Relaxed structures from a DFT study of interstitial H at the (103)[010] symmetric tilt grain boundary in C11b WSi2

They can include metastable forms and reference structures, such as a clean host or a free molecule. Learned potentials proposed many of the starting structures, and made any amorphous part.

A slab (HSi140W70), relaxed in r2SCAN with the first 15 atoms held:
211
Lattice="8.029 -6.1993 0 8.029 6.1993 0 0 0 39.41" pbc="T T F"
Si 8.028 -5.709 20.717
W 6.422 -3.69 20.716
W 9.634 -3.69 20.716
Si 4.816 -1.646 20.717
Si 8.028 -1.646 20.717
Si 11.24 -1.646 20.717
Si 3.211 0.49 20.717
Si 6.422 0.49 20.717
Si 9.634 0.49 20.717
Si 12.845 0.49 20.717
W 4.816 2.509 20.716
W 8.028 2.509 20.716
W 11.24 2.509 20.716
Si 6.422 4.553 20.717
Si 9.634 4.553 20.717
Si 3.215 -0.508 6.493
Si 6.427 -0.508 6.493
Si 9.638 -0.508 6.493
Si 12.85 -0.508 6.493
Si 8.033 5.691 6.493
Si 6.419 -4.494 6.584
Si 9.63 -4.494 6.584
Si 4.813 1.706 6.584
Si 8.025 1.706 6.584
Si 11.236 1.706 6.584
W 4.82 -2.532 6.666
W 8.031 -2.532 6.666
W 11.243 -2.532 6.666
W 6.426 3.668 6.666
W 9.637 3.668 6.666
W 1.606 -0.01 8.548
W 4.817 -0.01 8.548
W 8.029 -0.01 8.548
W 11.24 -0.01 8.548
W 14.452 -0.01 8.548
Si 8.029 -4.152 8.562
Si 3.212 -2.097 8.559
Si 6.424 -2.097 8.559
Si 9.636 -2.097 8.559
Si 12.847 -2.097 8.559
Si 3.212 2.048 8.562
Si 6.424 2.048 8.562
Si 9.635 2.048 8.562
Si 12.847 2.048 8.562
Si 8.03 4.103 8.559
Si 8.029 -5.789 10.57
W 6.423 -3.729 10.617
W 9.635 -3.729 10.617
Si 4.818 -1.666 10.594
Si 8.029 -1.666 10.594
Si 11.241 -1.666 10.594
Si 3.212 0.411 10.57
Si 6.423 0.411 10.57
Si 9.635 0.411 10.57
Si 12.847 0.411 10.57
W 4.817 2.47 10.617
W 8.029 2.47 10.617
W 11.24 2.47 10.617
Si 6.423 4.534 10.594
Si 9.635 4.534 10.594
Si 4.817 -3.307 12.606
Si 8.029 -3.307 12.606
Si 11.241 -3.307 12.606
W 3.212 -1.244 12.618
W 6.423 -1.244 12.618
W 9.635 -1.244 12.618
W 12.846 -1.244 12.618
Si 1.606 0.815 12.618
Si 4.817 0.816 12.618
Si 8.029 0.815 12.618
Si 11.241 0.815 12.618
Si 14.452 0.815 12.618
Si 6.423 2.893 12.606
Si 9.635 2.893 12.606
W 8.029 4.955 12.618
W 8.029 -4.953 14.644
Si 6.423 -2.892 14.649
Si 9.634 -2.892 14.649
Si 1.606 -0.812 14.627
Si 4.817 -0.812 14.627
Si 8.029 -0.812 14.627
Si 11.24 -0.812 14.627
Si 14.452 -0.812 14.627
W 3.211 1.247 14.644
W 6.423 1.247 14.644
W 9.634 1.247 14.644
W 12.846 1.247 14.644
Si 4.817 3.307 14.649
Si 8.029 3.307 14.649
Si 11.24 3.307 14.649
Si 6.423 -4.521 16.651
Si 9.634 -4.521 16.651
W 4.817 -2.46 16.666
W 8.029 -2.46 16.666
W 11.24 -2.46 16.666
Si 3.211 -0.406 16.666
Si 6.423 -0.406 16.666
Si 9.634 -0.406 16.666
Si 12.846 -0.406 16.666
Si 4.817 1.678 16.651
Si 8.029 1.678 16.651
Si 11.24 1.678 16.651
W 6.423 3.739 16.666
W 9.634 3.739 16.666
Si 8.029 5.794 16.666
Si 8.028 -4.115 18.688
Si 3.211 -2.034 18.689
Si 6.423 -2.034 18.69
Si 9.634 -2.034 18.69
Si 12.846 -2.034 18.689
W 1.605 0.023 18.678
W 4.816 0.023 18.677
W 8.028 0.023 18.678
W 11.24 0.023 18.678
W 14.451 0.023 18.677
Si 3.211 2.085 18.688
Si 6.423 2.085 18.688
Si 9.634 2.085 18.688
Si 12.846 2.085 18.688
Si 8.028 4.166 18.69
Si 8.028 -4.116 22.747
Si 3.21 -2.036 22.746
Si 6.422 -2.035 22.746
Si 9.634 -2.035 22.746
Si 12.845 -2.036 22.746
Si 3.21 2.083 22.747
Si 6.422 2.084 22.747
Si 9.634 2.084 22.747
Si 12.845 2.084 22.747
Si 8.028 4.164 22.746
W 1.604 0.022 22.755
W 4.816 0.022 22.754
W 8.027 0.023 22.755
W 11.239 0.023 22.754
W 14.45 0.022 22.754
Si 6.423 -4.52 24.784
Si 9.634 -4.52 24.784
W 4.816 -2.461 24.765
W 8.028 -2.461 24.765
W 11.239 -2.461 24.765
Si 3.211 -0.405 24.768
Si 6.422 -0.405 24.767
Si 9.634 -0.405 24.767
Si 12.845 -0.405 24.767
Si 4.816 1.679 24.784
Si 8.028 1.679 24.784
Si 11.24 1.679 24.784
W 6.422 3.738 24.765
W 9.634 3.739 24.765
Si 8.028 5.794 24.768
W 8.027 -4.952 26.792
Si 6.422 -2.892 26.789
Si 9.634 -2.893 26.789
Si 1.605 -0.812 26.806
Si 4.815 -0.815 26.807
Si 8.027 -0.816 26.806
Si 11.241 -0.816 26.806
Si 14.452 -0.815 26.807
W 3.212 1.247 26.792
W 6.422 1.247 26.792
W 9.634 1.247 26.793
W 12.846 1.248 26.792
Si 4.816 3.307 26.789
Si 8.028 3.308 26.789
Si 11.239 3.308 26.789
Si 4.815 -3.296 28.839
Si 8.027 -3.301 28.842
Si 11.241 -3.301 28.843
W 3.206 -1.234 28.797
W 6.422 -1.24 28.794
W 9.634 -1.242 28.796
W 12.846 -1.24 28.794
Si 1.605 0.821 28.823
Si 4.816 0.824 28.819
Si 8.028 0.827 28.815
Si 11.24 0.827 28.815
Si 14.452 0.824 28.818
Si 6.424 2.903 28.839
Si 9.634 2.905 28.838
W 8.033 4.965 28.797
Si 8.03 -1.653 30.844
Si 11.24 -1.654 30.844
Si 9.635 0.407 30.848
W 8.03 2.485 30.849
W 11.238 2.484 30.847
Si 8.019 -5.8 30.86
W 6.42 -3.718 30.866
W 9.634 -3.724 30.864
Si 4.812 -1.664 30.855
Si 3.22 0.399 30.861
Si 6.425 0.39 30.853
Si 12.844 0.39 30.852
W 4.818 2.481 30.868
Si 6.427 4.535 30.855
Si 9.634 4.549 30.865
W 4.824 -0.051 32.746
W 8.044 -0.029 32.741
W 11.231 -0.032 32.743
W 14.447 -0.05 32.746
Si 3.194 -2.016 32.841
Si 6.434 -1.999 32.827
Si 9.631 -2.001 32.817
Si 12.829 -2 32.83
W 1.607 -0.012 32.834
Si 8.036 4.186 32.841
Si 8.006 -4.193 32.906
Si 3.24 2.005 32.908
Si 6.45 1.977 32.915
Si 9.639 2.04 32.946
Si 12.823 1.978 32.911
H 1.607 -0.576 34.475

A slab (HSi140W70), relaxed in r2SCAN with the first 15 atoms held:
211
Lattice="8.029 -6.1993 0 8.029 6.1993 0 0 0 39.41" pbc="T T F"
Si 8.028 -5.709 20.717
W 6.422 -3.69 20.716
W 9.634 -3.69 20.716
Si 4.816 -1.646 20.717
Si 8.028 -1.646 20.717
Si 11.24 -1.646 20.717
Si 3.211 0.49 20.717
Si 6.422 0.49 20.717
Si 9.634 0.49 20.717
Si 12.845 0.49 20.717
W 4.816 2.509 20.716
W 8.028 2.509 20.716
W 11.24 2.509 20.716
Si 6.422 4.553 20.717
Si 9.634 4.553 20.717
Si 3.217 -0.506 6.493
Si 6.428 -0.506 6.493
Si 9.64 -0.506 6.493
Si 12.851 -0.506 6.493
Si 8.034 5.693 6.493
Si 6.42 -4.492 6.585
Si 9.632 -4.492 6.585
Si 4.814 1.707 6.584
Si 8.026 1.707 6.585
Si 11.238 1.707 6.584
W 4.821 -2.53 6.667
W 8.033 -2.53 6.667
W 11.244 -2.53 6.667
W 6.427 3.67 6.667
W 9.639 3.67 6.667
W 1.607 -0.008 8.548
W 4.818 -0.008 8.549
W 8.03 -0.008 8.548
W 11.242 -0.008 8.549
W 14.453 -0.008 8.549
Si 8.031 -4.15 8.562
Si 3.214 -2.095 8.56
Si 6.425 -2.095 8.56
Si 9.637 -2.095 8.56
Si 12.848 -2.095 8.56
Si 3.213 2.05 8.562
Si 6.425 2.05 8.562
Si 9.637 2.05 8.562
Si 12.848 2.05 8.562
Si 8.031 4.104 8.56
Si 8.03 -5.787 10.57
W 6.424 -3.728 10.617
W 9.636 -3.728 10.617
Si 4.819 -1.664 10.595
Si 8.03 -1.664 10.594
Si 11.242 -1.664 10.595
Si 3.213 0.413 10.57
Si 6.425 0.412 10.57
Si 9.636 0.413 10.57
Si 12.848 0.413 10.57
W 4.819 2.472 10.617
W 8.03 2.472 10.617
W 11.242 2.472 10.617
Si 6.425 4.535 10.595
Si 9.636 4.535 10.594
Si 4.819 -3.305 12.606
Si 8.03 -3.305 12.606
Si 11.242 -3.305 12.606
W 3.213 -1.242 12.619
W 6.425 -1.242 12.619
W 9.636 -1.242 12.619
W 12.848 -1.242 12.619
Si 1.607 0.817 12.619
Si 4.819 0.817 12.619
Si 8.03 0.817 12.619
Si 11.242 0.817 12.619
Si 14.453 0.817 12.619
Si 6.425 2.894 12.606
Si 9.636 2.894 12.606
W 8.03 4.957 12.619
W 8.03 -4.951 14.644
Si 6.424 -2.891 14.649
Si 9.636 -2.891 14.649
Si 1.607 -0.811 14.627
Si 4.819 -0.811 14.627
Si 8.03 -0.811 14.627
Si 11.242 -0.811 14.627
Si 14.453 -0.811 14.627
W 3.213 1.248 14.644
W 6.424 1.248 14.644
W 9.636 1.248 14.644
W 12.848 1.248 14.644
Si 4.819 3.308 14.649
Si 8.03 3.308 14.649
Si 11.242 3.308 14.649
Si 6.424 -4.521 16.651
Si 9.636 -4.521 16.651
W 4.819 -2.459 16.666
W 8.03 -2.459 16.666
W 11.242 -2.459 16.666
Si 3.213 -0.405 16.667
Si 6.424 -0.405 16.667
Si 9.636 -0.405 16.667
Si 12.847 -0.405 16.667
Si 4.819 1.679 16.651
Si 8.03 1.679 16.651
Si 11.242 1.679 16.651
W 6.424 3.74 16.666
W 9.636 3.74 16.666
Si 8.03 5.795 16.667
Si 8.03 -4.114 18.688
Si 3.213 -2.033 18.69
Si 6.424 -2.033 18.69
Si 9.636 -2.033 18.69
Si 12.847 -2.033 18.69
W 1.608 0.024 18.677
W 4.819 0.024 18.678
W 8.031 0.024 18.677
W 11.242 0.024 18.678
W 14.454 0.024 18.677
Si 3.212 2.085 18.688
Si 6.424 2.085 18.688
Si 9.636 2.085 18.688
Si 12.847 2.085 18.688
Si 8.03 4.166 18.69
Si 8.027 -4.116 22.747
Si 3.209 -2.035 22.745
Si 6.421 -2.035 22.745
Si 9.633 -2.035 22.745
Si 12.844 -2.035 22.745
Si 3.209 2.084 22.747
Si 6.421 2.084 22.747
Si 9.633 2.084 22.747
Si 12.844 2.084 22.747
Si 8.027 4.165 22.745
W 1.602 0.023 22.754
W 4.813 0.023 22.755
W 8.025 0.023 22.754
W 11.236 0.023 22.755
W 14.448 0.023 22.754
Si 6.421 -4.519 24.783
Si 9.633 -4.519 24.783
W 4.816 -2.46 24.765
W 8.027 -2.46 24.765
W 11.239 -2.46 24.765
Si 3.21 -0.404 24.767
Si 6.421 -0.404 24.767
Si 9.633 -0.404 24.767
Si 12.845 -0.404 24.766
Si 4.815 1.68 24.784
Si 8.027 1.68 24.784
Si 11.239 1.68 24.784
W 6.421 3.739 24.765
W 9.633 3.739 24.765
Si 8.027 5.795 24.767
W 8.028 -4.951 26.791
Si 6.42 -2.891 26.788
Si 9.635 -2.89 26.788
Si 1.605 -0.813 26.804
Si 4.814 -0.813 26.804
Si 8.028 -0.813 26.804
Si 11.241 -0.812 26.804
Si 14.451 -0.813 26.804
W 3.209 1.25 26.794
W 6.421 1.248 26.794
W 9.634 1.248 26.794
W 12.846 1.25 26.794
Si 4.816 3.309 26.789
Si 8.027 3.307 26.789
Si 11.239 3.309 26.789
Si 4.819 -3.295 28.843
Si 8.028 -3.296 28.831
Si 11.238 -3.296 28.843
W 3.21 -1.237 28.794
W 6.422 -1.236 28.795
W 9.634 -1.236 28.795
W 12.845 -1.237 28.793
Si 1.601 0.825 28.817
Si 4.816 0.829 28.816
Si 8.028 0.828 28.816
Si 11.241 0.829 28.816
Si 14.455 0.825 28.817
Si 6.42 2.902 28.842
Si 9.637 2.902 28.842
W 8.028 4.961 28.794
Si 4.812 -1.648 30.845
Si 8.028 -1.605 30.824
Si 11.245 -1.647 30.844
Si 3.206 0.4 30.849
Si 12.851 0.4 30.849
Si 6.428 4.528 30.848
Si 9.628 4.529 30.847
Si 8.028 -5.826 30.863
W 6.419 -3.72 30.863
W 9.639 -3.719 30.864
Si 6.414 0.401 30.858
Si 9.643 0.402 30.858
W 4.808 2.486 30.87
W 8.029 2.47 30.86
W 11.249 2.486 30.871
H 8.028 -3.424 31.822
W 1.609 -0.051 32.748
W 8.028 -0.069 32.745
W 14.448 -0.053 32.748
W 4.798 -0.017 32.743
W 11.26 -0.015 32.743
Si 3.221 -2.003 32.824
Si 9.708 -1.988 32.848
Si 12.824 -2.005 32.824
Si 8.025 4.174 32.828
Si 6.342 -1.991 32.85
Si 3.159 2.002 32.932
Si 6.444 1.968 32.929
Si 9.616 1.97 32.93
Si 12.907 2.002 32.933
Si 8.03 -4.388 33.295

A slab (HSi140W70), relaxed in r2SCAN with the first 15 atoms held:
211
Lattice="8.029 -6.1993 0 8.029 6.1993 0 0 0 39.41" pbc="T T F"
Si 8.028 -5.709 20.717
W 6.422 -3.69 20.716
W 9.634 -3.69 20.716
Si 4.816 -1.646 20.717
Si 8.028 -1.646 20.717
Si 11.24 -1.646 20.717
Si 3.211 0.49 20.717
Si 6.422 0.49 20.717
Si 9.634 0.49 20.717
Si 12.845 0.49 20.717
W 4.816 2.509 20.716
W 8.028 2.509 20.716
W 11.24 2.509 20.716
Si 6.422 4.553 20.717
Si 9.634 4.553 20.717
H 9.638 -2.64 5.401
Si 3.156 -0.51 6.488
Si 6.48 -0.52 6.485
Si 12.796 -0.522 6.486
Si 9.642 -0.356 6.531
Si 8.095 5.691 6.486
Si 9.632 -4.656 6.588
Si 6.453 -4.428 6.596
W 8.133 -2.521 6.624
W 11.146 -2.523 6.624
Si 7.99 1.697 6.562
Si 11.279 1.695 6.562
Si 4.79 1.769 6.596
W 4.832 -2.519 6.664
W 6.418 3.681 6.664
W 9.639 3.658 6.673
W 4.817 0 8.52
W 14.456 0 8.519
Si 8.056 -4.15 8.563
Si 3.217 -2.102 8.562
Si 6.422 -2.081 8.557
Si 9.638 -2.084 8.571
Si 12.852 -2.081 8.556
W 1.608 -0.031 8.604
W 8.028 -0.013 8.563
W 11.246 -0.012 8.565
Si 3.19 2.048 8.563
Si 9.637 2.046 8.56
Si 6.427 2.054 8.554
Si 12.848 2.053 8.554
Si 8.03 4.098 8.561
Si 8.026 -5.789 10.576
W 6.432 -3.728 10.606
W 9.637 -3.722 10.62
Si 4.821 -1.665 10.59
Si 8.032 -1.662 10.596
Si 11.242 -1.662 10.596
Si 3.219 0.41 10.576
Si 6.42 0.416 10.569
Si 9.637 0.416 10.58
Si 12.855 0.416 10.569
W 4.813 2.471 10.606
W 8.027 2.47 10.618
W 11.246 2.47 10.618
Si 6.424 4.534 10.59
Si 9.637 4.529 10.602
Si 4.821 -3.304 12.604
Si 8.031 -3.303 12.607
Si 11.243 -3.303 12.607
W 3.217 -1.242 12.62
W 6.423 -1.242 12.617
W 9.637 -1.241 12.622
W 12.85 -1.242 12.617
Si 1.608 0.815 12.62
Si 4.819 0.82 12.619
Si 8.029 0.817 12.619
Si 11.244 0.817 12.619
Si 14.455 0.82 12.619
Si 6.423 2.895 12.604
Si 9.637 2.893 12.607
W 8.027 4.957 12.62
W 8.031 -4.951 14.644
Si 6.425 -2.89 14.649
Si 9.637 -2.891 14.649
Si 1.608 -0.811 14.627
Si 4.82 -0.81 14.628
Si 8.031 -0.81 14.627
Si 11.243 -0.81 14.627
Si 14.454 -0.81 14.628
W 3.213 1.249 14.643
W 6.424 1.248 14.643
W 9.637 1.249 14.645
W 12.849 1.248 14.643
Si 4.82 3.309 14.649
Si 8.03 3.309 14.649
Si 11.243 3.309 14.649
Si 6.425 -4.52 16.652
Si 9.637 -4.52 16.651
W 4.819 -2.459 16.666
W 8.03 -2.459 16.666
W 11.242 -2.459 16.666
Si 3.213 -0.405 16.667
Si 6.425 -0.404 16.667
Si 9.636 -0.404 16.667
Si 12.848 -0.404 16.667
Si 4.819 1.679 16.651
Si 8.031 1.68 16.651
Si 11.242 1.679 16.651
W 6.425 3.74 16.665
W 9.636 3.741 16.666
Si 8.031 5.795 16.667
Si 8.03 -4.114 18.688
Si 3.213 -2.033 18.69
Si 6.425 -2.033 18.69
Si 9.636 -2.033 18.69
Si 12.848 -2.033 18.69
W 1.609 0.024 18.678
W 4.82 0.024 18.677
W 8.032 0.024 18.677
W 11.244 0.024 18.678
W 14.455 0.024 18.677
Si 3.213 2.086 18.688
Si 6.424 2.085 18.688
Si 9.636 2.086 18.688
Si 12.848 2.085 18.688
Si 8.03 4.167 18.69
Si 8.026 -4.116 22.747
Si 3.208 -2.036 22.746
Si 6.42 -2.035 22.746
Si 9.631 -2.035 22.746
Si 12.843 -2.036 22.746
Si 3.208 2.083 22.747
Si 6.42 2.083 22.747
Si 9.632 2.083 22.747
Si 12.843 2.083 22.747
Si 8.026 4.164 22.746
W 1.6 0.022 22.755
W 4.812 0.022 22.754
W 8.023 0.022 22.754
W 11.235 0.023 22.754
W 14.446 0.022 22.754
Si 6.42 -4.52 24.784
Si 9.631 -4.52 24.784
W 4.814 -2.461 24.765
W 8.026 -2.461 24.765
W 11.237 -2.461 24.765
Si 3.208 -0.405 24.767
Si 6.42 -0.405 24.767
Si 9.631 -0.405 24.767
Si 12.843 -0.405 24.767
Si 4.814 1.679 24.784
Si 8.026 1.679 24.784
Si 11.237 1.679 24.784
W 6.42 3.739 24.765
W 9.632 3.739 24.765
Si 8.026 5.794 24.767
W 8.026 -4.952 26.793
Si 6.42 -2.892 26.79
Si 9.631 -2.892 26.79
Si 1.603 -0.814 26.806
Si 4.814 -0.814 26.806
Si 8.026 -0.814 26.806
Si 11.237 -0.814 26.806
Si 14.449 -0.814 26.806
W 3.208 1.248 26.793
W 6.42 1.248 26.793
W 9.631 1.248 26.793
W 12.843 1.248 26.793
Si 4.814 3.308 26.79
Si 8.026 3.308 26.789
Si 11.237 3.308 26.79
Si 4.815 -3.297 28.842
Si 8.026 -3.297 28.842
Si 11.238 -3.297 28.842
W 3.208 -1.237 28.794
W 6.42 -1.237 28.794
W 9.631 -1.237 28.794
W 12.843 -1.237 28.794
Si 1.603 0.827 28.817
Si 4.814 0.827 28.817
Si 8.026 0.827 28.817
Si 11.238 0.827 28.817
Si 14.449 0.826 28.817
Si 6.42 2.903 28.842
Si 9.632 2.903 28.842
W 8.026 4.962 28.794
Si 4.815 -1.659 30.849
Si 8.026 -1.659 30.849
Si 11.238 -1.659 30.849
Si 6.42 4.54 30.849
Si 9.632 4.54 30.849
Si 8.027 -5.804 30.852
W 6.42 -3.717 30.863
W 9.631 -3.717 30.863
Si 3.209 0.395 30.852
Si 6.421 0.395 30.852
Si 9.632 0.395 30.852
Si 12.844 0.395 30.852
W 4.814 2.482 30.863
W 8.026 2.483 30.863
W 11.237 2.482 30.863
W 1.605 -0.04 32.745
W 4.816 -0.039 32.745
W 8.028 -0.04 32.745
W 11.24 -0.04 32.745
W 14.451 -0.039 32.745
Si 3.204 -2.002 32.827
Si 6.416 -2.002 32.827
Si 9.627 -2.002 32.828
Si 12.839 -2.002 32.827
Si 8.021 4.198 32.827
Si 8.03 -4.215 32.918
Si 3.212 1.984 32.918
Si 6.424 1.984 32.918
Si 9.635 1.984 32.918
Si 12.847 1.984 32.918

A slab (HSi140W70), relaxed in r2SCAN with the first 15 atoms held:
211
Lattice="8.029 -6.1993 0 8.029 6.1993 0 0 0 39.41" pbc="T T F"
Si 8.028 -5.709 20.717
W 6.422 -3.69 20.716
W 9.634 -3.69 20.716
Si 4.816 -1.646 20.717
Si 8.028 -1.646 20.717
Si 11.24 -1.646 20.717
Si 3.211 0.49 20.717
Si 6.422 0.49 20.717
Si 9.634 0.49 20.717
Si 12.845 0.49 20.717
W 4.816 2.509 20.716
W 8.028 2.509 20.716
W 11.24 2.509 20.716
Si 6.422 4.553 20.717
Si 9.634 4.553 20.717
Si 6.329 -4.527 6.503
Si 9.72 -4.527 6.503
Si 3.172 -0.515 6.473
Si 6.437 -0.531 6.469
Si 9.63 -0.53 6.469
Si 12.894 -0.515 6.472
Si 8.034 5.663 6.472
W 8.031 -2.565 6.644
Si 4.842 1.706 6.59
Si 8.024 1.675 6.57
Si 11.207 1.705 6.589
W 4.796 -2.531 6.652
W 11.266 -2.531 6.652
W 6.438 3.653 6.668
W 9.624 3.652 6.669
Si 8.028 -4.285 8.353
Si 6.408 -2.107 8.524
Si 9.652 -2.107 8.524
W 4.814 -0.02 8.533
W 11.245 -0.02 8.534
Si 3.21 2.039 8.546
Si 12.849 2.039 8.546
Si 3.212 -2.112 8.552
Si 12.848 -2.112 8.552
W 1.611 -0.023 8.552
W 8.03 -0.032 8.55
W 14.448 -0.023 8.552
Si 6.433 2.035 8.56
Si 9.626 2.035 8.56
Si 8.03 4.091 8.565
H 8.03 -3.259 9.823
Si 8.03 -5.819 10.571
W 6.415 -3.744 10.615
W 9.643 -3.744 10.615
Si 4.816 -1.674 10.586
Si 11.243 -1.674 10.586
Si 8.03 -1.567 10.637
Si 3.215 0.398 10.564
Si 6.404 0.414 10.561
Si 9.655 0.414 10.562
Si 12.845 0.398 10.564
W 4.814 2.461 10.613
W 8.029 2.461 10.617
W 11.245 2.461 10.614
Si 6.421 4.521 10.593
Si 9.638 4.521 10.593
Si 4.817 -3.313 12.607
Si 8.03 -3.315 12.617
Si 11.243 -3.313 12.607
W 3.215 -1.251 12.616
W 6.423 -1.251 12.614
W 9.636 -1.251 12.614
W 12.845 -1.251 12.616
Si 1.609 0.805 12.62
Si 4.816 0.81 12.62
Si 8.029 0.815 12.621
Si 11.243 0.81 12.62
Si 14.45 0.805 12.62
Si 6.421 2.887 12.605
Si 9.638 2.887 12.605
W 8.03 4.948 12.617
W 8.03 -4.958 14.641
Si 1.607 -0.818 14.627
Si 4.815 -0.815 14.63
Si 8.03 -0.816 14.628
Si 11.244 -0.815 14.63
Si 14.453 -0.818 14.627
W 3.212 1.242 14.643
W 6.423 1.24 14.642
W 9.636 1.24 14.642
W 12.847 1.242 14.643
Si 4.818 3.302 14.65
Si 8.03 3.302 14.649
Si 11.241 3.302 14.65
Si 6.422 -2.897 14.651
Si 9.637 -2.897 14.651
Si 6.424 -4.525 16.652
Si 9.635 -4.525 16.652
W 4.818 -2.464 16.664
W 8.029 -2.464 16.663
W 11.241 -2.464 16.664
Si 3.212 -0.409 16.668
Si 6.424 -0.409 16.667
Si 9.635 -0.409 16.667
Si 12.847 -0.409 16.668
Si 4.818 1.675 16.652
Si 8.03 1.675 16.651
Si 11.241 1.675 16.652
W 6.424 3.735 16.664
W 9.635 3.735 16.664
Si 8.029 5.79 16.667
Si 8.029 -4.116 18.688
Si 3.212 -2.035 18.69
Si 6.424 -2.035 18.69
Si 9.635 -2.035 18.69
Si 12.847 -2.035 18.69
W 1.607 0.021 18.676
W 4.818 0.021 18.677
W 8.03 0.021 18.676
W 11.242 0.021 18.677
W 14.453 0.022 18.676
Si 3.212 2.083 18.688
Si 6.424 2.083 18.688
Si 9.635 2.083 18.688
Si 12.847 2.083 18.688
Si 8.03 4.164 18.69
Si 8.027 -4.116 22.748
Si 3.209 -2.035 22.746
Si 6.421 -2.035 22.746
Si 9.632 -2.035 22.746
Si 12.844 -2.036 22.746
Si 3.209 2.083 22.748
Si 6.421 2.083 22.748
Si 9.633 2.083 22.748
Si 12.844 2.083 22.748
Si 8.027 4.164 22.746
W 1.602 0.022 22.754
W 4.813 0.022 22.754
W 8.025 0.022 22.754
W 11.237 0.022 22.755
W 14.448 0.022 22.754
Si 6.421 -4.52 24.784
Si 9.632 -4.52 24.784
W 4.815 -2.461 24.765
W 8.027 -2.461 24.765
W 11.238 -2.461 24.765
Si 3.209 -0.405 24.767
Si 6.421 -0.405 24.767
Si 9.632 -0.405 24.767
Si 12.844 -0.405 24.767
Si 4.815 1.679 24.784
Si 8.027 1.679 24.784
Si 11.238 1.679 24.784
W 6.421 3.739 24.765
W 9.633 3.739 24.765
Si 8.027 5.794 24.767
W 8.027 -4.952 26.793
Si 6.421 -2.892 26.79
Si 9.632 -2.892 26.79
Si 1.604 -0.814 26.806
Si 4.815 -0.814 26.806
Si 8.027 -0.814 26.806
Si 11.238 -0.814 26.806
Si 14.45 -0.814 26.806
W 3.209 1.248 26.793
W 6.421 1.248 26.793
W 9.632 1.248 26.793
W 12.844 1.248 26.793
Si 4.815 3.308 26.79
Si 8.027 3.308 26.79
Si 11.238 3.308 26.79
Si 4.815 -3.296 28.842
Si 8.027 -3.297 28.842
Si 11.239 -3.297 28.842
W 3.209 -1.237 28.794
W 6.421 -1.237 28.794
W 9.632 -1.237 28.794
W 12.844 -1.237 28.794
Si 1.604 0.827 28.817
Si 4.815 0.827 28.817
Si 8.027 0.827 28.817
Si 11.239 0.827 28.817
Si 14.45 0.827 28.817
Si 6.421 2.903 28.842
Si 9.633 2.903 28.842
W 8.027 4.963 28.794
Si 4.816 -1.659 30.849
Si 8.027 -1.659 30.849
Si 11.239 -1.659 30.849
Si 6.421 4.54 30.849
Si 9.633 4.54 30.849
Si 8.027 -5.804 30.852
W 6.421 -3.717 30.863
W 9.632 -3.717 30.863
Si 3.21 0.395 30.852
Si 6.422 0.396 30.852
Si 9.633 0.396 30.852
Si 12.845 0.395 30.852
W 4.815 2.483 30.863
W 8.027 2.483 30.863
W 11.238 2.483 30.863
W 1.606 -0.039 32.745
W 4.818 -0.039 32.745
W 8.029 -0.039 32.745
W 11.241 -0.039 32.745
W 14.452 -0.04 32.745
Si 3.205 -2.002 32.827
Si 6.417 -2.002 32.828
Si 9.628 -2.001 32.827
Si 12.839 -2.002 32.828
Si 8.023 4.198 32.827
Si 8.03 -4.215 32.918
Si 3.213 1.984 32.918
Si 6.424 1.984 32.918
Si 9.636 1.985 32.918
Si 12.848 1.984 32.918
